Relaxed structures from a DFT study of Zn substituting for Ru at the Σ5 (310)[001] symmetric tilt grain boundary in CsCl-type RuAl

They can include metastable forms and reference structures, such as a clean host or a free molecule. Learned potentials proposed many of the starting structures, and made any amorphous part.

A periodic cell (Al78Ru77Zn), relaxed in r2SCAN with the first 24 atoms held:
156
Lattice="8.9491 0 0 0 9.4332 0 0 0 25.0331" pbc="T T T"
Ru 1.492 8.683 0.612
Ru 4.475 8.683 0.612
Ru 7.458 8.683 0.612
Al 0 4.099 0.861
Al 2.983 4.099 0.861
Al 5.966 4.099 0.861
Ru 1.492 5.923 1.692
Ru 4.475 5.923 1.692
Ru 7.458 5.923 1.692
Al 0 0.98 1.961
Al 2.983 0.98 1.961
Al 5.966 0.98 1.961
Al 0 8.631 23.527
Al 2.983 8.631 23.527
Al 5.966 8.631 23.527
Ru 1.492 3.82 23.87
Ru 4.475 3.82 23.87
Ru 7.458 3.82 23.87
Al 0 1.786 24.472
Al 2.983 1.786 24.472
Al 5.966 1.786 24.472
Ru 0 6.539 24.729
Ru 2.983 6.539 24.729
Ru 5.966 6.539 24.729
Ru 1.492 2.962 2.546
Ru 4.475 2.963 2.544
Ru 7.458 2.962 2.546
Al 0 7.755 2.63
Al 2.983 7.754 2.632
Al 5.966 7.754 2.631
Al 0 4.815 3.622
Al 2.983 4.817 3.622
Al 5.966 4.816 3.622
Ru 1.492 0.109 3.688
Ru 4.475 0.109 3.687
Ru 7.458 0.109 3.688
Al 0.001 2.039 4.54
Al 2.986 2.04 4.539
Al 5.965 2.04 4.539
Ru 1.49 6.727 4.485
Ru 4.475 6.727 4.486
Ru 7.459 6.727 4.484
Ru 1.493 3.884 5.489
Ru 4.475 3.888 5.49
Ru 7.458 3.884 5.489
Al 0 8.569 5.55
Al 2.983 8.568 5.549
Al 5.967 8.568 5.549
Ru 1.496 1.06 6.433
Ru 4.476 1.06 6.438
Ru 7.456 1.06 6.433
Al 0.002 5.809 6.367
Al 2.98 5.811 6.366
Al 5.972 5.811 6.366
Al 0.002 2.911 7.392
Al 2.99 2.912 7.393
Al 5.963 2.913 7.393
Ru 1.493 7.641 7.408
Ru 4.476 7.642 7.407
Ru 7.459 7.641 7.407
Ru 1.488 4.848 8.242
Ru 7.467 4.849 8.242
Ru 4.477 4.854 8.231
Al 0.002 0.131 8.298
Al 2.993 0.135 8.307
Al 5.96 0.135 8.307
Ru 1.498 2.013 9.345
Ru 7.456 2.013 9.343
Al 0.002 6.633 9.311
Al 2.987 6.636 9.296
Al 5.966 6.636 9.296
Ru 4.477 2.034 9.407
Al 0.002 3.966 10.037
Al 2.981 3.988 9.998
Al 5.973 3.988 9.997
Ru 1.498 8.505 10.172
Ru 4.477 8.498 10.188
Ru 7.457 8.504 10.171
Al 0.002 0.816 10.983
Al 2.984 0.83 11.02
Al 5.972 0.83 11.02
Ru 1.506 5.656 11.341
Ru 7.448 5.654 11.341
Ru 4.477 5.614 11.352
Al 0.002 7.715 11.983
Al 2.967 7.702 11.973
Al 5.988 7.702 11.973
Ru 3.164 2.95 12.19
Ru 5.787 2.952 12.188
Zn 0.005 2.783 12.373
Ru 1.52 0.49 13.075
Ru 7.436 0.485 13.075
Ru 4.478 0.75 13.141
Al 0.003 5.33 13.366
Al 2.998 5.346 13.381
Al 5.956 5.346 13.381
Ru 1.534 3.532 14.204
Ru 7.42 3.532 14.202
Ru 4.477 3.495 14.301
Al 0.003 8.408 14.502
Al 3 8.415 14.497
Al 5.954 8.415 14.498
Al 2.952 1.639 15.102
Al 6.003 1.639 15.102
Al 0.002 1.667 15.074
Ru 4.477 6.447 15.091
Ru 1.495 6.454 15.08
Ru 7.46 6.453 15.079
Al 0.002 4.59 16.119
Al 2.961 4.601 16.144
Al 5.993 4.601 16.144
Ru 1.49 9.318 16.212
Ru 4.477 9.325 16.215
Ru 7.464 9.317 16.212
Ru 1.493 2.683 16.995
Ru 4.477 2.683 16.991
Ru 7.461 2.683 16.996
Al 0.002 7.383 17.065
Al 2.98 7.387 17.069
Al 5.973 7.387 17.07
Ru 1.489 5.536 18.009
Ru 4.476 5.537 18.006
Ru 7.463 5.537 18.009
Al 0.002 0.865 18.068
Al 2.981 0.861 18.075
Al 5.972 0.861 18.075
Al 0.001 3.617 18.88
Al 2.982 3.618 18.88
Al 5.969 3.618 18.88
Ru 1.49 8.375 18.956
Ru 4.476 8.374 18.951
Ru 7.461 8.375 18.957
Ru 1.49 1.796 19.929
Ru 4.475 1.799 19.928
Ru 7.46 1.796 19.929
Al 0.001 6.527 19.911
Al 2.984 6.527 19.908
Al 5.966 6.527 19.908
Ru 1.492 4.598 20.757
Ru 4.475 4.595 20.757
Ru 7.457 4.598 20.757
Al 0.001 9.308 20.823
Al 2.983 9.309 20.819
Al 5.967 9.309 20.819
Al 0 2.821 21.817
Al 2.982 2.82 21.818
Al 5.968 2.82 21.818
Ru 1.493 7.441 21.871
Ru 4.475 7.442 21.87
Ru 7.457 7.44 21.871
Al 0 5.481 22.53
Al 2.984 5.482 22.53
Al 5.966 5.481 22.53
Ru 1.492 0.95 22.7
Ru 4.475 0.95 22.7
Ru 7.457 0.95 22.7

A periodic cell (Al78Ru77Zn), relaxed in r2SCAN with the first 24 atoms held:
156
Lattice="8.9491 0 0 0 9.4332 0 0 0 25.0331" pbc="T T T"
Ru 1.492 8.683 0.612
Ru 4.475 8.683 0.612
Ru 7.458 8.683 0.612
Al 0 4.099 0.861
Al 2.983 4.099 0.861
Al 5.966 4.099 0.861
Ru 1.492 5.923 1.692
Ru 4.475 5.923 1.692
Ru 7.458 5.923 1.692
Al 0 0.98 1.961
Al 2.983 0.98 1.961
Al 5.966 0.98 1.961
Al 0 8.631 23.527
Al 2.983 8.631 23.527
Al 5.966 8.631 23.527
Ru 1.492 3.82 23.87
Ru 4.475 3.82 23.87
Ru 7.458 3.82 23.87
Al 0 1.786 24.472
Al 2.983 1.786 24.472
Al 5.966 1.786 24.472
Ru 0 6.539 24.729
Ru 2.983 6.539 24.729
Ru 5.966 6.539 24.729
Ru 1.492 2.958 2.538
Ru 4.474 2.957 2.536
Ru 7.458 2.958 2.536
Al 0 7.751 2.626
Al 2.983 7.752 2.626
Al 5.966 7.752 2.626
Al 0.001 4.807 3.616
Al 2.983 4.807 3.616
Al 5.966 4.807 3.615
Ru 1.491 0.1 3.68
Ru 4.475 0.101 3.68
Ru 7.457 0.101 3.68
Al 0 2.029 4.531
Al 2.984 2.029 4.531
Al 5.967 2.029 4.531
Ru 1.491 6.716 4.477
Ru 4.474 6.717 4.476
Ru 7.457 6.717 4.476
Ru 1.492 3.87 5.479
Ru 4.477 3.869 5.476
Ru 7.457 3.869 5.477
Al 2.985 8.551 5.538
Al 5.967 8.55 5.539
Al 8.948 8.551 5.538
Ru 1.493 1.037 6.419
Ru 4.477 1.037 6.421
Ru 7.458 1.037 6.421
Al 2.989 5.795 6.351
Al 5.967 5.797 6.352
Al 8.945 5.794 6.352
Al 2.988 2.883 7.374
Al 5.968 2.88 7.378
Al 8.947 2.883 7.374
Ru 1.492 7.619 7.389
Ru 4.476 7.625 7.398
Ru 7.458 7.624 7.399
Ru 1.493 4.828 8.21
Ru 4.481 4.821 8.215
Ru 7.455 4.821 8.216
Al 2.988 0.109 8.289
Al 5.968 0.111 8.3
Al 8.948 0.109 8.289
Ru 1.494 1.973 9.331
Ru 4.476 1.981 9.345
Ru 7.46 1.981 9.346
Al 2.999 6.601 9.276
Al 5.967 6.612 9.281
Al 8.936 6.601 9.276
Al 0.016 3.945 9.964
Al 2.971 3.946 9.963
Al 5.968 3.932 9.981
Ru 1.494 8.448 10.164
Ru 4.476 8.486 10.185
Ru 7.46 8.486 10.185
Al 0.019 0.811 10.993
Al 2.969 0.812 10.994
Al 5.968 0.815 11.036
Ru 4.477 5.577 11.315
Ru 7.458 5.577 11.316
Ru 1.494 5.599 11.351
Al 3.022 7.618 11.936
Al 5.968 7.633 11.944
Al 8.913 7.618 11.937
Ru 5.965 2.931 12.199
Ru 3.028 2.959 12.157
Ru 8.904 2.958 12.158
Ru 4.424 0.683 13.136
Ru 7.513 0.683 13.135
Zn 1.494 0.989 13.241
Al 3.016 5.347 13.385
Al 5.966 5.344 13.388
Al 8.92 5.347 13.384
Ru 1.492 3.542 14.195
Ru 4.482 3.501 14.224
Ru 7.451 3.501 14.223
Al 3.021 8.422 14.489
Al 5.968 8.429 14.485
Al 8.915 8.423 14.489
Ru 1.494 6.49 15.04
Ru 4.485 6.455 15.112
Ru 7.451 6.455 15.11
Al 5.968 1.671 15.154
Al 3.036 1.735 15.254
Al 8.898 1.735 15.254
Al 0.003 4.609 16.147
Al 2.983 4.609 16.147
Al 5.967 4.613 16.154
Ru 4.478 9.323 16.213
Ru 7.458 9.323 16.212
Ru 1.493 9.353 16.173
Ru 1.493 2.719 17.033
Ru 4.497 2.722 17.049
Ru 7.438 2.722 17.049
Al 0.009 7.406 17.065
Al 2.977 7.406 17.065
Al 5.968 7.402 17.084
Ru 1.493 5.564 18.008
Ru 4.471 5.559 18.022
Ru 7.464 5.559 18.021
Al 2.987 0.878 18.073
Al 5.967 0.865 18.08
Al 8.948 0.878 18.072
Al 0.004 3.641 18.906
Al 2.98 3.641 18.906
Al 5.967 3.651 18.924
Ru 1.492 8.391 18.955
Ru 4.471 8.388 18.963
Ru 7.462 8.388 18.963
Ru 1.492 1.803 19.935
Ru 4.474 1.807 19.937
Ru 7.458 1.807 19.937
Al 0.002 6.539 19.915
Al 2.982 6.54 19.915
Al 5.966 6.539 19.916
Ru 1.492 4.609 20.77
Ru 4.472 4.609 20.774
Ru 7.46 4.609 20.774
Al 0.001 9.319 20.825
Al 2.982 9.319 20.825
Al 5.966 9.318 20.825
Al 0.003 2.824 21.821
Al 2.981 2.824 21.821
Al 5.966 2.826 21.823
Ru 4.475 7.448 21.875
Ru 7.458 7.448 21.874
Ru 1.492 7.451 21.868
Al 0.003 5.489 22.537
Al 2.981 5.489 22.537
Al 5.966 5.488 22.537
Ru 1.492 0.952 22.705
Ru 4.475 0.953 22.704
Ru 7.457 0.953 22.703

A periodic cell (Al78Ru77Zn), relaxed in r2SCAN with the first 24 atoms held:
156
Lattice="8.9491 0 0 0 9.4332 0 0 0 25.0331" pbc="T T T"
Ru 1.492 8.683 0.612
Ru 4.475 8.683 0.612
Ru 7.458 8.683 0.612
Al 0 4.099 0.861
Al 2.983 4.099 0.861
Al 5.966 4.099 0.861
Ru 1.492 5.923 1.692
Ru 4.475 5.923 1.692
Ru 7.458 5.923 1.692
Al 0 0.98 1.961
Al 2.983 0.98 1.961
Al 5.966 0.98 1.961
Al 0 8.631 23.527
Al 2.983 8.631 23.527
Al 5.966 8.631 23.527
Ru 1.492 3.82 23.87
Ru 4.475 3.82 23.87
Ru 7.458 3.82 23.87
Al 0 1.786 24.472
Al 2.983 1.786 24.472
Al 5.966 1.786 24.472
Ru 0 6.539 24.729
Ru 2.983 6.539 24.729
Ru 5.966 6.539 24.729
Ru 1.492 2.962 2.545
Ru 4.475 2.962 2.544
Ru 7.457 2.962 2.544
Al 0 7.753 2.632
Al 2.983 7.753 2.632
Al 5.966 7.752 2.633
Al 0 4.817 3.621
Al 2.983 4.817 3.621
Al 5.966 4.817 3.62
Ru 1.491 0.109 3.688
Ru 4.475 0.108 3.686
Ru 7.457 0.108 3.687
Al 2.986 2.041 4.536
Al 5.966 2.04 4.537
Al 8.947 2.041 4.536
Ru 1.491 6.726 4.488
Ru 4.474 6.725 4.489
Ru 7.457 6.725 4.489
Ru 1.492 3.884 5.487
Ru 4.475 3.886 5.487
Ru 7.457 3.886 5.487
Al 2.986 8.565 5.547
Al 5.966 8.566 5.548
Al 8.946 8.565 5.547
Ru 1.492 1.058 6.426
Ru 4.476 1.06 6.429
Ru 7.458 1.059 6.429
Al 0.002 5.803 6.375
Al 2.982 5.803 6.375
Al 5.967 5.803 6.375
Al 2.987 2.914 7.386
Al 5.966 2.915 7.388
Al 8.946 2.915 7.386
Ru 1.492 7.641 7.402
Ru 4.475 7.638 7.407
Ru 7.458 7.637 7.407
Al 2.989 0.136 8.294
Al 5.967 0.132 8.295
Al 8.946 0.135 8.294
Ru 1.492 4.838 8.251
Ru 4.475 4.845 8.252
Ru 7.46 4.845 8.252
Ru 1.492 2.013 9.337
Ru 4.481 2.011 9.343
Ru 7.454 2.01 9.339
Al 0.005 6.634 9.297
Al 2.981 6.634 9.296
Al 5.967 6.637 9.301
Al 2.991 3.955 10.036
Al 5.968 3.974 10.03
Al 8.943 3.954 10.038
Ru 1.493 8.527 10.152
Ru 4.473 8.514 10.176
Ru 7.463 8.513 10.176
Al 5.968 0.831 11.005
Al 2.988 0.862 11.01
Al 8.946 0.863 11.01
Ru 1.494 5.636 11.326
Ru 4.471 5.663 11.342
Ru 7.463 5.663 11.343
Al 0.036 7.721 11.956
Al 2.95 7.721 11.956
Al 5.967 7.688 11.951
Ru 5.955 2.901 12.219
Ru 0.201 2.931 12.267
Ru 2.8 2.933 12.266
Ru 1.494 0.389 13.065
Ru 4.481 0.716 13.126
Ru 7.454 0.717 13.123
Al 0.003 5.349 13.343
Al 2.986 5.352 13.343
Al 5.965 5.304 13.361
Ru 4.437 3.478 14.214
Ru 7.493 3.479 14.204
Zn 1.497 3.546 14.414
Al 3.009 8.366 14.497
Al 5.968 8.418 14.475
Al 8.927 8.368 14.496
Al 3 1.575 15.11
Al 8.935 1.578 15.107
Al 5.969 1.651 15.13
Ru 1.493 6.399 15.081
Ru 4.482 6.417 15.067
Ru 7.455 6.417 15.063
Al 5.969 4.583 16.145
Al 3.04 4.643 16.22
Al 8.894 4.641 16.216
Ru 1.493 9.295 16.197
Ru 4.484 9.29 16.209
Ru 7.453 9.29 16.208
Ru 1.494 2.702 16.929
Ru 4.478 2.683 16.987
Ru 7.459 2.683 16.986
Al 2.989 7.377 17.079
Al 5.969 7.372 17.062
Al 8.945 7.376 17.079
Ru 1.492 5.535 18.018
Ru 4.495 5.544 18.04
Ru 7.441 5.543 18.038
Al 0.006 0.863 18.051
Al 2.98 0.862 18.051
Al 5.968 0.858 18.067
Al 0.002 3.612 18.876
Al 2.983 3.612 18.877
Al 5.967 3.601 18.883
Ru 1.492 8.381 18.958
Ru 4.474 8.377 18.954
Ru 7.46 8.377 18.954
Ru 1.492 1.792 19.923
Ru 4.469 1.792 19.923
Ru 7.465 1.792 19.923
Al 0.005 6.533 19.917
Al 2.98 6.533 19.917
Al 5.967 6.544 19.933
Ru 1.492 4.595 20.759
Ru 4.475 4.596 20.758
Ru 7.458 4.596 20.757
Al 0.001 9.306 20.821
Al 2.984 9.306 20.821
Al 5.966 9.311 20.82
Al -0.001 2.819 21.814
Al 2.985 2.819 21.814
Al 5.967 2.817 21.811
Ru 1.492 7.438 21.876
Ru 4.474 7.44 21.877
Ru 7.459 7.44 21.878
Al 0.001 5.478 22.532
Al 2.983 5.478 22.532
Al 5.967 5.477 22.533
Ru 4.475 0.95 22.7
Ru 7.457 0.95 22.699
Ru 1.492 0.952 22.694

A periodic cell (Al78Ru77Zn), relaxed in r2SCAN with the first 24 atoms held:
156
Lattice="8.9491 0 0 0 9.4332 0 0 0 25.0331" pbc="T T T"
Ru 1.492 8.683 0.612
Ru 4.475 8.683 0.612
Ru 7.458 8.683 0.612
Al 0 4.099 0.861
Al 2.983 4.099 0.861
Al 5.966 4.099 0.861
Ru 1.492 5.923 1.692
Ru 4.475 5.923 1.692
Ru 7.458 5.923 1.692
Al 0 0.98 1.961
Al 2.983 0.98 1.961
Al 5.966 0.98 1.961
Al 0 8.631 23.527
Al 2.983 8.631 23.527
Al 5.966 8.631 23.527
Ru 1.492 3.82 23.87
Ru 4.475 3.82 23.87
Ru 7.458 3.82 23.87
Al 0 1.786 24.472
Al 2.983 1.786 24.472
Al 5.966 1.786 24.472
Ru 0 6.539 24.729
Ru 2.983 6.539 24.729
Ru 5.966 6.539 24.729
Ru 1.492 2.956 2.538
Ru 4.475 2.957 2.536
Ru 7.458 2.957 2.535
Al 0.002 7.749 2.635
Al 2.981 7.749 2.635
Al 5.966 7.749 2.633
Al 0.005 4.811 3.613
Al 2.978 4.811 3.613
Al 5.966 4.822 3.594
Ru 1.492 0.103 3.687
Ru 4.474 0.098 3.679
Ru 7.459 0.099 3.68
Al 0 2.023 4.536
Al 2.984 2.022 4.536
Al 5.966 2.011 4.535
Ru 1.491 6.716 4.49
Ru 4.471 6.714 4.485
Ru 7.46 6.714 4.485
Ru 4.491 3.872 5.443
Ru 7.441 3.872 5.443
Ru 1.492 3.861 5.475
Al 2.986 8.544 5.55
Al 8.947 8.543 5.55
Al 5.966 8.554 5.537
Ru 4.469 1.037 6.439
Ru 7.463 1.036 6.439
Al 0 5.768 6.37
Al 2.983 5.768 6.37
Al 5.966 5.76 6.356
Ru 1.492 1.043 6.482
Al 3.059 2.94 7.287
Al 8.874 2.939 7.286
Al 5.967 2.899 7.374
Ru 1.492 7.596 7.41
Ru 4.498 7.587 7.39
Ru 7.434 7.586 7.39
Al 3.051 0.008 8.257
Al 8.882 0.008 8.257
Al 5.967 0.1 8.297
Ru 1.492 4.744 8.273
Ru 4.477 4.818 8.253
Ru 7.457 4.818 8.253
Zn 1.493 1.953 9.202
Al 0.003 6.617 9.287
Al 2.981 6.617 9.287
Al 5.966 6.613 9.312
Ru 4.398 1.982 9.351
Ru 7.537 1.982 9.351
Al 5.967 3.928 10.02
Al 3.03 3.995 10.059
Al 8.903 3.995 10.059
Ru 1.493 8.547 10.167
Ru 4.475 8.495 10.189
Ru 7.46 8.495 10.189
Al 5.968 0.835 11
Al 3.018 0.799 11.076
Al 8.917 0.798 11.076
Ru 1.492 5.622 11.331
Ru 4.486 5.643 11.357
Ru 7.448 5.642 11.358
Al 0.013 7.653 11.952
Al 2.971 7.653 11.952
Al 5.967 7.683 11.976
Ru 3.026 2.915 12.237
Ru 5.965 2.915 12.235
Ru 8.909 2.915 12.236
Ru 1.494 0.744 13.127
Ru 4.496 0.762 13.161
Ru 7.441 0.762 13.16
Al 0.003 5.343 13.382
Al 2.984 5.343 13.382
Al 5.967 5.341 13.393
Ru 1.493 3.514 14.227
Ru 4.476 3.51 14.243
Ru 7.458 3.51 14.241
Al 5.968 8.447 14.499
Al 2.989 8.452 14.482
Al 8.946 8.452 14.481
Ru 1.493 6.477 15.069
Ru 4.474 6.472 15.073
Ru 7.461 6.473 15.073
Al 0.004 1.68 15.162
Al 2.982 1.679 15.162
Al 5.968 1.683 15.184
Al 0.005 4.629 16.152
Al 2.981 4.629 16.153
Al 5.968 4.629 16.158
Ru 1.493 9.329 16.208
Ru 4.474 9.329 16.218
Ru 7.462 9.329 16.217
Ru 1.493 2.717 17.014
Ru 4.473 2.719 17.019
Ru 7.462 2.719 17.019
Al 0.003 7.401 17.063
Al 2.983 7.401 17.064
Al 5.967 7.4 17.067
Ru 1.493 5.561 18.017
Ru 4.475 5.561 18.018
Ru 7.46 5.561 18.018
Al 0.004 0.88 18.074
Al 2.982 0.88 18.074
Al 5.968 0.883 18.075
Al 0.002 3.639 18.897
Al 2.982 3.639 18.897
Al 5.967 3.639 18.896
Ru 1.492 8.391 18.954
Ru 4.475 8.392 18.954
Ru 7.458 8.392 18.954
Ru 1.492 1.809 19.934
Ru 4.475 1.809 19.934
Ru 7.458 1.81 19.934
Al 0 6.543 19.916
Al 2.984 6.543 19.916
Al 5.967 6.544 19.916
Ru 1.492 4.609 20.765
Ru 4.475 4.608 20.765
Ru 7.458 4.608 20.765
Al 0 9.318 20.822
Al 2.983 9.318 20.822
Al 5.966 9.318 20.822
Al 0.001 2.827 21.821
Al 2.983 2.827 21.821
Al 5.966 2.826 21.821
Ru 1.492 7.449 21.872
Ru 4.475 7.448 21.873
Ru 7.458 7.448 21.873
Al 0 5.487 22.534
Al 2.984 5.487 22.534
Al 5.966 5.487 22.534
Ru 1.492 0.953 22.702
Ru 4.474 0.953 22.702
Ru 7.458 0.952 22.702

A periodic cell (Al78Ru77Zn), relaxed in r2SCAN with the first 24 atoms held:
156
Lattice="8.9491 0 0 0 9.4332 0 0 0 25.0331" pbc="T T T"
Ru 1.492 8.683 0.612
Ru 4.475 8.683 0.612
Ru 7.458 8.683 0.612
Al 0 4.099 0.861
Al 2.983 4.099 0.861
Al 5.966 4.099 0.861
Ru 1.492 5.923 1.692
Ru 4.475 5.923 1.692
Ru 7.458 5.923 1.692
Al 0 0.98 1.961
Al 2.983 0.98 1.961
Al 5.966 0.98 1.961
Al 0 8.631 23.527
Al 2.983 8.631 23.527
Al 5.966 8.631 23.527
Ru 1.492 3.82 23.87
Ru 4.475 3.82 23.87
Ru 7.458 3.82 23.87
Al 0 1.786 24.472
Al 2.983 1.786 24.472
Al 5.966 1.786 24.472
Ru 0 6.539 24.729
Ru 2.983 6.539 24.729
Ru 5.966 6.539 24.729
Ru 1.492 2.959 2.536
Ru 4.474 2.959 2.538
Ru 7.458 2.959 2.538
Al 0 7.753 2.627
Al 2.983 7.753 2.627
Al 5.966 7.753 2.626
Al -0.001 4.811 3.616
Al 2.984 4.811 3.616
Al 5.966 4.81 3.616
Ru 1.492 0.104 3.682
Ru 4.475 0.103 3.681
Ru 7.458 0.103 3.681
Al 2.985 2.035 4.53
Al 5.967 2.035 4.53
Al 8.948 2.035 4.53
Ru 1.492 6.72 4.478
Ru 4.476 6.72 4.478
Ru 7.457 6.72 4.478
Ru 1.492 3.875 5.475
Ru 4.476 3.876 5.481
Ru 7.458 3.876 5.48
Al -0.001 8.555 5.539
Al 2.985 8.555 5.539
Al 5.967 8.556 5.539
Ru 1.493 1.047 6.416
Ru 4.476 1.046 6.419
Ru 7.459 1.046 6.419
Al 2.988 5.8 6.355
Al 5.967 5.8 6.36
Al 8.947 5.8 6.356
Al 0.001 2.893 7.378
Al 2.985 2.893 7.378
Al 5.968 2.894 7.379
Ru 1.493 7.628 7.394
Ru 4.477 7.63 7.397
Ru 7.458 7.631 7.397
Ru 1.494 4.828 8.21
Ru 4.477 4.829 8.227
Ru 7.459 4.829 8.227
Al 0.003 0.124 8.285
Al 2.985 0.124 8.285
Al 5.968 0.124 8.286
Ru 1.494 1.994 9.342
Ru 4.478 1.991 9.337
Ru 7.459 1.991 9.337
Al 0.001 6.613 9.276
Al 2.986 6.613 9.275
Al 5.968 6.612 9.284
Al 0.004 3.951 9.993
Al 2.983 3.951 9.993
Al 5.968 3.951 9.998
Ru 1.494 8.498 10.148
Ru 4.478 8.491 10.165
Ru 7.459 8.49 10.165
Al 0.001 0.812 11.002
Al 2.987 0.812 11.002
Al 5.969 0.819 11.001
Ru 1.493 5.636 11.285
Ru 4.477 5.612 11.335
Ru 7.459 5.611 11.336
Al 0.016 7.657 11.921
Al 2.972 7.656 11.921
Al 5.969 7.654 11.921
Ru 0.028 2.905 12.195
Ru 2.956 2.905 12.196
Ru 5.966 2.921 12.203
Ru 1.494 0.667 13.123
Ru 4.488 0.787 13.124
Ru 7.45 0.786 13.124
Al 0.051 5.35 13.333
Al 2.936 5.35 13.333
Al 5.967 5.364 13.391
Ru 1.493 3.521 14.227
Ru 4.457 3.53 14.199
Ru 7.477 3.53 14.199
Al 3.021 8.472 14.436
Al 8.914 8.472 14.435
Al 5.967 8.423 14.463
Al 2.988 1.671 15.15
Al 5.968 1.693 15.138
Al 8.946 1.672 15.15
Ru 4.395 6.462 15.066
Ru 7.54 6.462 15.066
Zn 1.493 6.442 15.336
Al 5.967 4.592 16.141
Al 3.037 4.519 16.19
Al 8.897 4.519 16.19
Ru 1.493 9.26 16.184
Ru 4.479 9.312 16.187
Ru 7.456 9.312 16.187
Ru 1.493 2.68 17.005
Ru 4.492 2.675 17.024
Ru 7.443 2.675 17.024
Al 5.967 7.404 17.077
Al 3.061 7.448 17.175
Al 8.873 7.447 17.175
Ru 4.477 5.547 18.002
Ru 7.457 5.546 18.003
Ru 1.493 5.56 17.966
Al 5.967 0.845 18.073
Al 2.991 0.851 18.067
Al 8.943 0.85 18.068
Al 0.003 3.628 18.891
Al 2.981 3.628 18.891
Al 5.966 3.63 18.899
Ru 1.492 8.386 18.966
Ru 4.494 8.389 18.996
Ru 7.439 8.389 18.996
Ru 1.492 1.805 19.925
Ru 4.472 1.803 19.929
Ru 7.46 1.803 19.929
Al 0.001 6.53 19.913
Al 2.983 6.529 19.913
Al 5.966 6.52 19.917
Ru 1.492 4.602 20.768
Ru 4.473 4.6 20.767
Ru 7.46 4.601 20.767
Al 0.003 9.32 20.83
Al 2.98 9.32 20.83
Al 5.967 9.331 20.849
Al 0.001 2.821 21.815
Al 2.982 2.821 21.815
Al 5.967 2.821 21.816
Ru 1.492 7.444 21.876
Ru 4.475 7.444 21.878
Ru 7.458 7.444 21.878
Al 0.001 5.484 22.534
Al 2.983 5.484 22.534
Al 5.966 5.482 22.534
Ru 1.492 0.953 22.704
Ru 4.473 0.953 22.707
Ru 7.459 0.953 22.707
